Relaxed surfaces of ZnSe (Pbam)

Miller indices refer to the conventional cell with roughly a = 6.6 Å, b = 27.6 Å, c = 4.0 Å. A slab's termination, or an adsorbate's site, needn't be the most stable one. Unless it was free, the lattice is the bulk crystal's, which may come from another functional.

A (110) slab (32 Se and 32 Zn atoms), relaxed in r2SCAN+rVV10:
64
Lattice="3.9918 0 0 0 28.4319 0 0 0 26.8027" pbc="T T F"
Se 1.996 20.665 7.171
Se 0 7.695 7.466
Zn 1.996 6.441 7.728
Se 0 17.338 7.839
Zn 0 21.395 8.219
Se 0 0.512 8.373
Se 1.996 4.142 8.386
Zn 1.996 18.592 8.447
Zn 0 2.785 8.562
Zn 0 15.38 9.017
Se 1.996 25.685 9.183
Se 1.996 14.047 9.334
Zn 1.996 28.072 9.459
Zn 0 8.02 9.869
Zn 1.996 11.753 9.925
Se 0 10.523 10.234
Zn 0 25.034 10.305
Se 0 22.487 10.353
Zn 1.996 4.795 10.794
Se 1.996 7.236 11.039
Se 1.996 19.081 10.961
Zn 1.996 21.507 11.294
Se 0 3.882 11.808
Zn 1.996 14.518 11.814
Se 1.996 0.324 11.941
Zn 0 18.288 12.038
Se 0 15.799 12.291
Zn 0 1.509 12.59
Zn 0 11.045 12.704
Se 0 25.457 12.801
Se 1.996 12.428 13.059
Zn 1.996 26.75 13.306
Zn 1.996 7.748 13.497
Se 1.996 22.07 13.743
Se 0 9.04 14.002
Zn 0 23.453 14.099
Zn 0 4.557 14.213
Se 0 18.699 14.512
Zn 0 16.21 14.765
Se 1.996 5.742 14.862
Se 0 2.184 14.995
Zn 1.996 19.98 14.989
Zn 1.996 12.991 15.508
Se 1.996 15.417 15.842
Se 1.996 27.262 15.763
Zn 1.996 1.271 16.009
Se 0 12.011 16.45
Zn 0 9.464 16.498
Se 0 23.975 16.568
Zn 1.996 22.744 16.878
Zn 0 26.478 16.934
Zn 1.996 6.426 17.343
Se 1.996 20.451 17.469
Se 1.996 8.813 17.619
Zn 0 19.117 17.786
Zn 0 3.281 18.24
Se 1.996 1.924 18.417
Se 0 5.554 18.43
Zn 1.996 15.906 18.356
Zn 0 13.103 18.583
Se 0 17.16 18.964
Zn 1.996 28.057 19.075
Se 0 26.803 19.337
Se 1.996 13.833 19.631

A (010) slab (16 Se and 16 Zn atoms), relaxed in r2SCAN+rVV10:
32
Lattice="3.9918 0 0 0 6.5663 0 0 0 39.2631" pbc="T T F"
Se 0 1.521 6.798
Zn 0 5.89 7.551
Zn 1.996 2.149 8.027
Se 1.996 4.677 8.131
Se 1.996 1.399 10.392
Zn 1.996 5.512 10.46
Zn 0 2.209 11.542
Se 0 4.667 11.584
Se 0 1.391 13.848
Zn 0 5.507 13.882
Zn 1.996 2.225 14.986
Se 1.996 4.674 15.023
Se 1.996 1.374 17.28
Zn 1.996 5.495 17.331
Zn 0 2.238 18.354
Se 0 4.698 18.461
Se 0 1.869 20.802
Zn 0 4.329 20.91
Zn 1.996 1.071 21.932
Se 1.996 5.192 21.983
Se 1.996 1.893 24.24
Zn 1.996 4.341 24.277
Zn 0 1.059 25.381
Se 0 5.176 25.415
Se 0 1.899 27.679
Zn 0 4.357 27.721
Zn 1.996 1.054 28.803
Se 1.996 5.167 28.871
Se 1.996 1.89 31.132
Zn 1.996 4.417 31.236
Zn 0 0.676 31.712
Se 0 5.045 32.465

A (001) slab (48 Se and 48 Zn atoms), relaxed in r2SCAN+rVV10 with the first 32 atoms held:
96
Lattice="6.5663 0 0 0 27.6633 0 0 0 23.9195" pbc="T T F"
Se 1.415 1.17 10.962
Zn 5.521 1.278 10.962
Zn 2.219 5.753 10.962
Se 4.671 5.78 10.962
Se 1.387 8.052 10.962
Zn 5.502 8.078 10.962
Zn 2.238 12.553 10.962
Se 4.698 12.662 10.962
Se 1.868 15.002 10.962
Zn 4.328 15.11 10.962
Zn 1.064 19.585 10.962
Se 5.179 19.611 10.962
Se 1.896 21.884 10.962
Zn 4.348 21.91 10.962
Zn 1.045 26.385 10.962
Se 5.151 26.493 10.962
Zn 2.212 2.3 12.958
Se 4.657 2.351 12.958
Se 1.39 4.609 12.958
Zn 5.508 4.644 12.958
Zn 2.225 9.188 12.958
Se 4.673 9.223 12.958
Se 1.374 11.48 12.958
Zn 5.495 11.531 12.958
Zn 1.072 16.132 12.958
Se 5.192 16.183 12.958
Se 1.894 18.44 12.958
Zn 4.342 18.476 12.958
Zn 1.059 23.019 12.958
Se 5.177 23.054 12.958
Se 1.909 25.312 12.958
Zn 4.355 25.363 12.958
Se 1.419 1.24 6.802
Se 4.702 5.691 6.83
Se 1.419 8.14 6.83
Se 4.702 12.591 6.802
Se 1.865 15.072 6.802
Se 5.147 19.523 6.83
Se 1.864 21.972 6.83
Se 5.148 26.423 6.802
Zn 5.666 1.021 7.402
Zn 2.383 12.81 7.402
Zn 4.183 14.853 7.402
Zn 0.9 26.642 7.402
Zn 2.463 6.115 7.468
Zn 5.746 7.717 7.468
Zn 0.82 19.947 7.468
Zn 4.103 21.548 7.468
Zn 2.141 2.218 8.871
Zn 5.474 4.701 8.896
Zn 2.191 9.131 8.896
Zn 5.424 11.613 8.871
Zn 1.142 16.05 8.871
Zn 4.375 18.532 8.896
Zn 1.092 22.962 8.896
Zn 4.425 25.445 8.871
Se 4.605 2.393 8.997
Se 1.372 4.585 8.974
Se 4.655 9.246 8.974
Se 1.322 11.438 8.997
Se 5.244 16.225 8.997
Se 1.911 18.417 8.974
Se 5.194 23.078 8.974
Se 1.961 25.27 8.997
Se 1.369 1.188 14.956
Zn 5.444 1.296 15.022
Zn 2.182 5.72 15.015
Se 4.658 5.781 14.95
Se 1.375 8.05 14.95
Zn 5.465 8.111 15.015
Zn 2.161 12.535 15.022
Se 4.652 12.643 14.956
Se 1.914 15.02 14.956
Zn 4.406 15.128 15.022
Zn 1.101 19.552 15.015
Se 5.191 19.613 14.95
Se 1.908 21.882 14.95
Zn 4.385 21.943 15.015
Zn 1.123 26.367 15.022
Se 5.197 26.475 14.956
Zn 2.466 2.691 16.483
Zn 5.754 4.259 16.466
Zn 2.471 9.572 16.466
Zn 5.749 11.141 16.483
Zn 0.817 16.522 16.483
Zn 4.095 18.091 16.466
Zn 0.812 23.404 16.466
Zn 4.1 24.973 16.483
Se 4.699 2.238 17.11
Se 1.421 4.724 17.09
Se 4.704 9.108 17.09
Se 1.415 11.594 17.11
Se 5.151 16.069 17.11
Se 1.862 18.555 17.09
Se 5.145 22.94 17.09
Se 1.868 25.426 17.11

A (011) slab (48 Se and 48 Zn atoms), relaxed in r2SCAN+rVV10 with the first 36 atoms held:
96
Lattice="6.5663 0 0 0 27.9498 0 0 0 25.6341" pbc="T T F"
Se 1.894 17.966 10.757
Zn 4.342 18.001 10.762
Zn 2.219 5.124 10.921
Se 4.671 5.15 10.925
Se 1.387 7.399 11.249
Zn 5.502 7.425 11.253
Zn 1.059 22.498 11.411
Se 5.177 22.533 11.416
Se 1.909 24.768 11.739
Zn 4.355 24.818 11.746
Zn 2.238 11.854 11.892
Se 4.698 11.962 11.907
Se 1.868 14.278 12.242
Zn 4.328 14.385 12.257
Zn 2.212 1.421 12.403
Se 4.657 1.472 12.41
Se 1.39 3.706 12.733
Zn 5.508 3.741 12.738
Zn 1.064 18.814 12.896
Se 5.179 18.84 12.9
Se 1.896 21.089 13.225
Zn 4.348 21.115 13.228
Zn 2.225 8.238 13.387
Se 4.673 8.273 13.392
Se 1.374 10.508 13.714
Zn 5.495 10.558 13.722
Zn 1.045 25.544 13.867
Se 5.151 25.652 13.883
Se 1.415 0.018 14.217
Zn 5.521 0.125 14.233
Zn 1.072 15.111 14.379
Se 5.192 15.162 14.386
Se 1.894 17.396 14.708
Zn 4.342 17.431 14.713
Zn 2.219 4.554 14.872
Se 4.671 4.58 14.875
Se 4.728 5.629 6.854
Se 1.424 8.079 7.18
Se 5.111 22.982 7.354
Zn 2.503 6.005 7.522
Se 1.857 25.459 7.659
Zn 5.759 7.545 7.768
Se 4.695 12.48 7.775
Zn 0.768 23.387 8.011
Se 1.862 14.948 8.138
Se 4.741 1.939 8.248
Zn 4.086 24.914 8.241
Zn 2.378 12.622 8.406
Zn 5.388 4.224 8.731
Zn 4.182 14.635 8.685
Se 1.351 4.28 8.77
Se 5.069 19.281 8.822
Zn 2.531 2.197 8.935
Zn 4.449 21.58 9.239
Se 1.919 21.658 9.26
Zn 2.196 8.768 9.364
Se 4.659 8.867 9.455
Zn 0.72 19.593 9.451
Zn 5.423 11.225 9.688
Se 1.32 11.034 9.789
Zn 1.093 26.095 9.851
Se 5.179 26.228 9.937
Zn 5.46 0.775 10.209
Se 1.373 0.597 10.271
Zn 1.151 15.628 10.329
Se 5.248 15.745 10.469
Se 1.379 6.84 15.199
Zn 5.467 6.88 15.264
Zn 1.084 21.816 15.43
Se 5.191 21.989 15.363
Se 1.96 24.135 15.637
Zn 4.417 24.324 15.804
Zn 2.161 11.253 15.908
Se 4.653 11.369 15.859
Zn 5.847 2.982 16.2
Se 1.909 13.72 16.192
Zn 4.399 13.819 16.273
Zn 2.059 0.92 16.42
Se 4.589 0.948 16.353
Zn 4.036 20.352 16.665
Se 1.498 3.252 16.813
Zn 2.48 8.122 16.921
Zn 1.177 18.317 16.901
Se 5.214 18.268 16.866
Zn 5.754 9.666 17.156
Se 1.824 20.601 17.363
Zn 0.923 25.305 17.395
Se 4.712 7.565 17.465
Zn 5.7 27.313 17.708
Se 1.419 10.028 17.844
Zn 0.807 15.005 17.903
Se 5.169 24.995 17.981
Zn 4.065 16.54 18.116
Se 1.45 27.463 18.291
Se 5.145 14.462 18.469
Se 1.843 16.928 18.791

A (021) slab (48 Se and 48 Zn atoms), relaxed in r2SCAN+rVV10 with the first 40 atoms held:
96
Lattice="6.5663 0 0 0 28.7923 0 0 0 25.1703" pbc="T T F"
Se 1.868 12.2 10.5
Zn 4.328 12.304 10.53
Se 1.415 26.596 10.5
Zn 5.521 26.7 10.53
Zn 2.225 6.06 10.805
Se 4.673 6.094 10.815
Zn 1.059 20.456 10.805
Se 5.177 20.49 10.815
Se 1.374 8.263 11.441
Se 1.909 22.659 11.441
Zn 5.495 8.312 11.455
Zn 4.355 22.708 11.455
Zn 2.219 2.207 11.771
Se 4.671 2.233 11.778
Zn 1.064 16.603 11.771
Se 5.179 16.629 11.778
Se 1.387 4.416 12.408
Zn 5.502 4.441 12.415
Se 1.896 18.812 12.408
Zn 4.348 18.837 12.415
Zn 1.072 12.732 12.731
Se 5.192 12.781 12.745
Zn 2.212 27.128 12.731
Se 4.657 27.177 12.745
Se 1.39 0.554 13.371
Zn 5.508 0.588 13.381
Se 1.894 14.95 13.371
Zn 4.342 14.984 13.381
Zn 2.238 8.74 13.656
Se 4.698 8.845 13.686
Zn 1.045 23.137 13.656
Se 5.151 23.241 13.686
Se 1.868 11.093 14.335
Se 1.415 25.489 14.335
Zn 4.328 11.197 14.365
Zn 5.521 25.593 14.365
Zn 2.225 4.953 14.641
Zn 1.059 19.35 14.641
Se 4.673 4.987 14.65
Se 5.177 19.383 14.65
Se 4.733 7.084 6.846
Se 5.116 21.48 6.846
Se 1.42 9.498 7.483
Se 1.863 23.894 7.483
Zn 2.511 7.396 7.555
Zn 0.772 21.793 7.555
Se 4.782 3.238 7.787
Se 5.067 17.634 7.787
Zn 5.759 8.88 7.978
Zn 4.091 23.276 7.978
Zn 2.579 3.449 8.487
Zn 5.401 5.448 8.534
Zn 0.705 17.845 8.487
Zn 4.449 19.844 8.534
Se 1.364 5.514 8.561
Se 1.919 19.91 8.561
Se 5.051 13.785 8.753
Se 4.798 28.181 8.753
Zn 0.703 13.977 9.409
Zn 2.58 28.373 9.409
Zn 5.405 1.624 9.486
Se 1.371 1.652 9.524
Se 1.912 16.048 9.524
Zn 4.444 16.02 9.486
Zn 2.163 9.833 9.744
Zn 1.12 24.229 9.744
Se 4.649 9.925 9.846
Se 5.2 24.321 9.846
Se 1.31 7.142 15.232
Se 1.973 21.539 15.232
Zn 5.409 7.247 15.398
Zn 4.441 21.643 15.398
Se 4.64 1.148 15.619
Se 5.21 15.544 15.619
Zn 2.107 1.151 15.672
Zn 5.856 3.21 15.722
Zn 1.176 15.547 15.672
Zn 3.993 17.607 15.722
Se 1.508 3.396 16.38
Se 1.776 17.792 16.38
Zn 1.228 11.68 16.638
Se 5.265 11.733 16.574
Zn 2.055 26.076 16.638
Se 4.584 26.129 16.574
Zn 4.004 13.772 16.679
Zn 5.845 28.168 16.679
Zn 2.364 8.029 17.141
Zn 0.919 22.426 17.141
Se 1.799 13.923 17.368
Se 1.484 28.319 17.368
Se 4.685 7.641 17.652
Zn 4.153 9.979 17.7
Se 5.165 22.037 17.652
Zn 5.696 24.376 17.7
Se 1.84 10.046 18.315
Se 1.443 24.442 18.315

A (021) slab (48 Se and 48 Zn atoms), relaxed in r2SCAN+rVV10 with the first 40 atoms held:
96
Lattice="6.5663 0 0 0 28.7923 0 0 0 25.1303" pbc="T T F"
Se 1.374 10.477 10.476
Zn 5.495 10.526 10.49
Se 1.909 24.873 10.476
Zn 4.355 24.922 10.49
Zn 2.219 4.421 10.805
Se 4.671 4.446 10.813
Zn 1.064 18.817 10.805
Se 5.179 18.842 10.813
Se 1.387 6.629 11.443
Zn 5.502 6.655 11.45
Se 1.896 21.025 11.443
Zn 4.348 21.051 11.45
Zn 2.212 0.55 11.765
Se 4.657 0.599 11.78
Zn 1.072 14.946 11.765
Se 5.192 14.995 11.78
Se 1.39 2.768 12.406
Zn 5.508 2.802 12.415
Se 1.894 17.164 12.406
Zn 4.342 17.198 12.415
Zn 2.238 10.954 12.691
Se 4.698 11.058 12.721
Zn 1.045 25.35 12.691
Se 5.151 25.454 12.721
Se 1.868 13.307 13.37
Zn 4.328 13.411 13.4
Se 1.415 27.703 13.37
Zn 5.521 27.807 13.4
Zn 2.225 7.167 13.675
Se 4.673 7.201 13.685
Zn 1.059 21.563 13.675
Se 5.177 21.597 13.685
Se 1.374 9.37 14.311
Zn 5.495 9.419 14.325
Se 1.909 23.766 14.311
Zn 4.355 23.815 14.325
Zn 2.219 3.314 14.641
Se 4.671 3.339 14.648
Zn 1.064 17.71 14.641
Se 5.179 17.736 14.648
Se 4.737 5.46 6.847
Se 5.113 19.857 6.847
Se 1.441 7.868 7.514
Se 1.842 22.264 7.514
Zn 2.516 5.764 7.565
Zn 0.767 20.16 7.565
Se 4.75 1.612 7.732
Se 5.099 16.008 7.732
Zn 5.782 7.231 8
Zn 4.067 21.627 8
Zn 2.546 1.818 8.413
Zn 0.737 16.215 8.413
Zn 5.386 3.805 8.522
Zn 4.463 18.202 8.522
Se 1.351 3.887 8.558
Se 1.932 18.283 8.558
Se 4.826 12.123 8.756
Se 5.024 26.519 8.756
Zn 2.568 12.137 9.324
Zn 0.715 26.534 9.324
Se 1.337 0.079 9.537
Zn 5.344 0.065 9.486
Se 1.947 14.475 9.537
Zn 4.505 14.461 9.486
Zn 2.197 8.254 9.779
Zn 1.086 22.651 9.779
Se 4.67 8.304 9.853
Se 5.18 22.7 9.853
Se 1.382 5.533 15.28
Zn 5.473 5.565 15.344
Se 1.901 19.929 15.28
Zn 4.376 19.961 15.344
Se 5.253 13.919 15.619
Se 4.597 28.316 15.619
Zn 5.85 1.572 15.729
Zn 1.224 13.869 15.681
Zn 4 15.968 15.729
Zn 2.06 28.265 15.681
Se 1.502 1.739 16.375
Se 1.781 16.135 16.375
Zn 2.075 9.935 16.596
Se 4.637 9.893 16.558
Zn 1.208 24.331 16.596
Se 5.212 24.29 16.558
Zn 4.033 12.241 16.731
Zn 5.817 26.637 16.731
Zn 2.483 6.602 17.144
Zn 0.8 20.998 17.144
Se 1.79 12.241 17.378
Se 1.493 26.637 17.378
Se 4.706 5.944 17.613
Zn 5.787 8.041 17.623
Se 5.143 20.34 17.613
Zn 4.063 22.437 17.623
Se 1.436 8.356 18.328
Se 1.847 22.752 18.328

A (031) slab (48 Se and 48 Zn atoms), relaxed in r2SCAN+rVV10 with the first 40 atoms held:
96
Lattice="6.5663 0 0 0 30.1441 0 0 0 25.451" pbc="T T F"
Zn 1.045 22.628 10.633
Se 1.387 2.632 10.677
Zn 5.502 2.656 10.687
Se 5.151 22.727 10.676
Zn 1.059 18.746 11.128
Se 5.177 18.778 11.142
Se 1.39 28.823 11.14
Zn 5.508 28.856 11.154
Zn 1.064 14.802 11.595
Se 5.179 14.826 11.606
Se 1.415 24.875 11.606
Zn 5.521 24.974 11.649
Se 1.909 20.85 12.039
Zn 1.072 10.84 12.055
Se 5.192 10.887 12.075
Zn 4.355 20.897 12.059
Zn 2.238 6.763 12.465
Se 4.698 6.862 12.508
Se 1.896 16.911 12.508
Zn 4.348 16.935 12.519
Zn 2.225 2.881 12.96
Se 4.673 2.913 12.973
Se 1.894 12.958 12.972
Zn 4.342 12.991 12.986
Se 1.868 9.01 13.438
Zn 2.219 29.081 13.427
Se 4.671 29.105 13.437
Zn 4.328 9.109 13.481
Se 1.374 4.985 13.87
Zn 5.495 5.032 13.891
Zn 2.212 25.119 13.887
Se 4.657 25.166 13.907
Se 1.387 1.046 14.34
Zn 1.045 21.042 14.297
Se 5.151 21.141 14.34
Zn 5.502 1.07 14.35
Zn 1.059 17.16 14.791
Se 5.177 17.193 14.805
Se 1.39 27.237 14.804
Zn 5.508 27.27 14.818
Se 5.123 24.278 6.861
Se 5.083 20.316 7.308
Zn 0.87 24.259 7.481
Se 5.068 16.378 7.779
Se 1.406 26.571 7.825
Zn 0.721 20.364 8.013
Se 5.075 12.447 8.202
Zn 4.511 22.447 8.318
Zn 5.65 26.128 8.281
Se 1.982 22.376 8.373
Zn 0.706 16.435 8.496
Se 4.807 8.478 8.686
Se 1.928 18.47 8.84
Zn 4.46 18.496 8.789
Zn 0.714 12.506 8.899
Se 4.819 4.466 9.183
Zn 4.458 14.548 9.248
Zn 2.567 8.33 9.307
Se 1.926 14.536 9.299
Se 4.819 0.525 9.671
Zn 4.467 10.688 9.739
Se 1.92 10.632 9.781
Zn 2.61 4.522 9.865
Zn 5.361 6.63 10.146
Zn 2.128 26.678 10.111
Se 1.333 6.533 10.194
Zn 2.596 0.579 10.327
Se 4.596 26.762 10.288
Zn 3.963 19.244 15.174
Zn 1.161 13.232 15.322
Se 5.192 13.264 15.283
Se 1.365 23.31 15.277
Zn 5.444 23.393 15.391
Zn 3.949 15.289 15.604
Se 5.243 9.346 15.748
Zn 1.212 9.243 15.798
Se 1.739 19.29 15.823
Zn 3.981 11.367 16.089
Zn 2.1 5.192 16.206
Se 4.647 5.24 16.164
Se 1.742 15.371 16.303
Se 4.639 1.327 16.646
Zn 4.011 7.547 16.638
Zn 2.107 1.34 16.693
Se 1.775 11.393 16.79
Zn 5.849 3.359 17.044
Se 4.642 27.518 17.114
Zn 2.113 27.574 17.151
Se 1.771 7.401 17.261
Zn 2.472 24.104 17.265
Zn 5.852 29.56 17.45
Se 1.488 3.437 17.742
Se 4.701 23.43 17.676
Zn 5.79 25.525 17.873
Se 1.489 29.667 18.173
Se 1.445 25.738 18.617

A (011) slab (48 Se and 48 Zn atoms), relaxed in r2SCAN+rVV10 with the first 36 atoms held:
96
Lattice="6.5663 0 0 0 27.9498 0 0 0 25.6467" pbc="T T F"
Se 1.415 0.018 10.759
Zn 5.521 0.125 10.775
Zn 1.072 15.111 10.921
Se 5.192 15.162 10.928
Se 1.894 17.396 11.251
Zn 4.342 17.431 11.256
Zn 2.219 4.554 11.414
Se 4.671 4.58 11.418
Se 1.387 6.829 11.742
Zn 5.502 6.855 11.746
Zn 1.059 21.928 11.905
Se 5.177 21.963 11.91
Se 1.909 24.197 12.232
Zn 4.355 24.248 12.239
Zn 2.238 11.284 12.385
Se 4.698 11.392 12.401
Se 1.868 13.708 12.735
Zn 4.328 13.815 12.75
Zn 2.212 0.851 12.896
Se 4.657 0.902 12.904
Se 1.39 3.136 13.226
Zn 5.508 3.171 13.231
Zn 1.064 18.244 13.389
Se 5.179 18.27 13.393
Se 1.896 20.519 13.718
Zn 4.348 20.545 13.722
Zn 2.225 7.668 13.88
Se 4.673 7.703 13.885
Se 1.374 9.937 14.207
Zn 5.495 9.988 14.215
Zn 1.045 24.974 14.361
Se 5.151 25.081 14.376
Se 1.415 27.398 14.71
Zn 5.521 27.505 14.726
Zn 1.072 14.541 14.872
Se 5.192 14.592 14.879
Se 5.132 15.639 6.805
Se 1.866 18.113 7.186
Se 4.747 5.041 7.366
Zn 0.783 16.036 7.465
Se 1.437 7.501 7.682
Zn 4.092 17.539 7.744
Se 5.151 22.439 7.801
Zn 2.521 5.43 8.026
Se 1.878 24.901 8.128
Se 4.753 11.922 8.239
Zn 5.772 6.965 8.273
Zn 0.818 22.81 8.482
Zn 4.476 14.314 8.731
Zn 4.11 24.367 8.69
Se 4.79 1.327 8.804
Se 1.923 14.339 8.77
Zn 2.509 11.981 8.91
Zn 5.405 3.626 9.24
Se 1.37 3.697 9.265
Zn 2.574 1.632 9.433
Zn 1.099 18.795 9.381
Se 5.191 18.844 9.45
Zn 4.387 21.159 9.714
Se 1.911 21.091 9.771
Zn 2.21 8.195 9.864
Se 4.673 8.309 9.948
Zn 5.431 10.681 10.175
Se 1.333 10.473 10.275
Zn 1.133 25.519 10.331
Se 5.211 25.622 10.424
Se 1.902 16.83 15.197
Zn 4.376 16.891 15.269
Zn 2.18 3.894 15.439
Se 4.652 4.038 15.35
Se 1.382 6.239 15.685
Zn 5.48 6.327 15.76
Zn 1.089 21.289 15.914
Se 5.191 21.413 15.859
Se 1.965 23.583 16.137
Zn 4.005 13.097 16.246
Zn 4.426 23.745 16.296
Zn 2.046 10.821 16.399
Se 4.616 10.754 16.36
Zn 5.812 2.435 16.678
Se 4.579 0.38 16.845
Se 1.747 13.22 16.819
Zn 2.052 0.322 16.923
Zn 0.799 18.113 16.913
Zn 4.093 19.683 17.124
Se 1.456 2.64 17.364
Zn 2.463 7.572 17.381
Se 5.13 17.581 17.464
Zn 5.768 9.073 17.677
Se 1.858 20.02 17.825
Zn 0.912 24.73 17.903
Se 4.69 6.995 17.951
Zn 5.694 26.749 18.203
Se 1.422 9.475 18.32
Se 5.158 24.429 18.475
Se 1.441 26.882 18.802

A (211) slab (80 Se and 80 Zn atoms), relaxed in r2SCAN+rVV10:
160
Lattice="10.337 0 0 3.083 27.7793 0 0 0 26.5165" pbc="T T F"
Se 6.443 26.292 6.895
Se 2.203 5.796 7.138
Se 5.112 14.875 7.202
Se 10.322 18.373 7.218
Se 8.286 7.57 7.294
Zn 10.631 7.238 7.615
Se 2.623 12.17 7.64
Zn 4.978 12.561 7.815
Se 4.951 22.683 7.812
Zn 3.06 0.62 7.948
Se 1.178 2.005 8.01
Zn 4.794 25.024 8.026
Se 10.171 25.124 7.973
Zn 2.985 14.487 8.229
Se 6.341 4.184 8.271
Se 8.725 14.683 8.278
Zn 9.414 23.036 8.387
Zn 8.255 5.517 8.505
Zn 8.521 18.649 8.523
Zn 3.217 7.309 8.648
Se 3.508 19.11 8.713
Zn 8.001 25.958 8.755
Zn 1.819 4.152 8.936
Se 6.543 11.049 8.935
Zn 3.266 21.429 8.93
Zn 8.434 12.489 9.024
Se 1.397 8.817 9.092
Zn 6.562 15.419 9.071
Zn 11.65 18.176 9.152
Se 8.335 21.223 9.203
Zn 7.321 8.624 9.285
Se 5.024 0.618 9.425
Zn 6.834 2.181 9.35
Se 3.28 26.098 9.533
Zn 1.938 11.173 9.677
Se 1.827 15.757 9.846
Zn 6.302 22.524 9.828
Zn 0.455 0.785 9.941
Se 10.124 5.202 9.991
Se 5.148 7.499 10.006
Se 6.902 17.751 9.984
Zn 11.551 24.892 9.993
Zn 10.058 14.639 10.291
Zn 5.537 5.098 10.41
Se 12.042 22.496 10.453
Se 10.238 12.122 10.592
Zn 4.827 18.967 10.692
Se 6.961 24.768 10.664
Se 8.644 1.663 10.796
Se 3.414 3.965 10.88
Zn 10.697 7.477 10.858
Se 5.439 14.331 11.015
Zn 10.015 21.158 11.036
Zn 5.611 11.859 11.111
Zn 3.98 1.624 11.4
Se 8.585 8.554 11.399
Se 10.62 18.853 11.397
Zn 4.865 25.805 11.414
Se 3.488 10.777 11.543
Zn 3.366 15.428 11.697
Se 5.377 21.197 11.657
Zn 9.142 3.868 11.762
Se 1.927 0.442 11.914
Zn 8.48 17.708 11.866
Zn 4.03 8.44 12.025
Se 10.557 25.783 12.036
Zn 9.194 10.768 12.306
Zn 3.307 22.284 12.347
Se 7.064 4.973 12.363
Se 9.017 15.396 12.372
Zn 7.624 0.401 12.612
Se 1.978 7.23 12.647
Se 3.916 17.655 12.568
Zn 8.5 24.607 12.562
Zn 6.943 14.257 12.945
Zn 2.49 4.869 12.962
Se 7.122 11.788 13.033
Se 9.003 22.251 12.966
Zn 7.593 7.228 13.226
Se 3.896 24.496 13.222
Se 5.535 1.431 13.294
Zn 12.174 18.7 13.291
Se 2.309 14.14 13.483
Se 0.427 3.677 13.55
Zn 2.487 11.671 13.571
Zn 6.94 21.058 13.554
Se 5.514 8.273 13.949
Se 7.452 18.698 13.869
Zn 12.143 25.526 13.905
Zn 0.93 1.321 13.955
Se 10.75 10.532 14.144
Zn 6.124 3.644 14.17
Zn 10.574 15.16 14.21
Se 2.367 20.955 14.154
Se 9.21 0.144 14.481
Zn 5.401 17.487 14.492
Se 7.504 25.485 14.602
Zn 0.95 8.219 14.651
Zn 6.065 10.5 14.82
Zn 10.625 22.06 14.754
Se 4.053 4.731 14.859
Se 5.943 15.15 14.974
Zn 4.566 0.123 15.102
Se 9.148 7.075 15.119
Se 11.182 17.373 15.118
Zn 5.451 24.304 15.116
Zn 3.819 14.069 15.406
Zn 9.752 4.769 15.48
Se 3.992 11.597 15.502
Se 6.017 21.963 15.637
Zn 9.071 18.451 15.658
Se 11.123 24.265 15.72
Zn 4.604 6.961 15.824
Se 2.469 1.16 15.852
Se 9.53 13.806 15.925
Se 7.726 3.431 16.064
Zn 3.894 20.83 16.106
Zn 9.71 11.289 16.225
Zn 8.216 1.036 16.524
Se 2.528 8.177 16.532
Se 4.282 18.429 16.511
Se 9.643 20.725 16.526
Zn 8.975 25.143 16.576
Zn 3.129 3.403 16.688
Se 7.604 10.171 16.671
Zn 7.493 14.755 16.839
Se 9.234 27.609 16.984
Se 4.407 25.31 17.092
Zn 2.109 17.304 17.231
Zn 12.934 23.747 17.166
Se 1.095 4.705 17.314
Zn 8.118 7.751 17.365
Zn 2.869 10.508 17.445
Se 8.033 17.11 17.425
Zn 11.334 13.438 17.493
Zn 6.164 4.498 17.587
Se 2.887 14.879 17.581
Zn 7.612 21.775 17.58
Se 5.922 6.817 17.803
Zn 4.512 27.749 17.761
Zn 6.213 18.619 17.869
Zn 0.91 7.278 17.994
Zn 11.513 20.41 18.011
Zn 10.354 2.891 18.129
Se 11.042 11.244 18.239
Se 3.089 21.744 18.245
Zn 6.445 11.44 18.288
Se 9.596 0.804 18.543
Zn 4.636 0.903 18.491
Se 8.252 23.922 18.506
Zn 6.371 25.308 18.569
Se 4.48 3.245 18.705
Zn 4.452 13.367 18.701
Se 6.808 13.757 18.876
Zn 9.136 18.69 18.901
Se 11.482 18.358 19.223
Se 9.446 7.554 19.299
Se 4.318 11.053 19.314
Se 7.228 20.131 19.379
Se 6.07 27.415 19.622
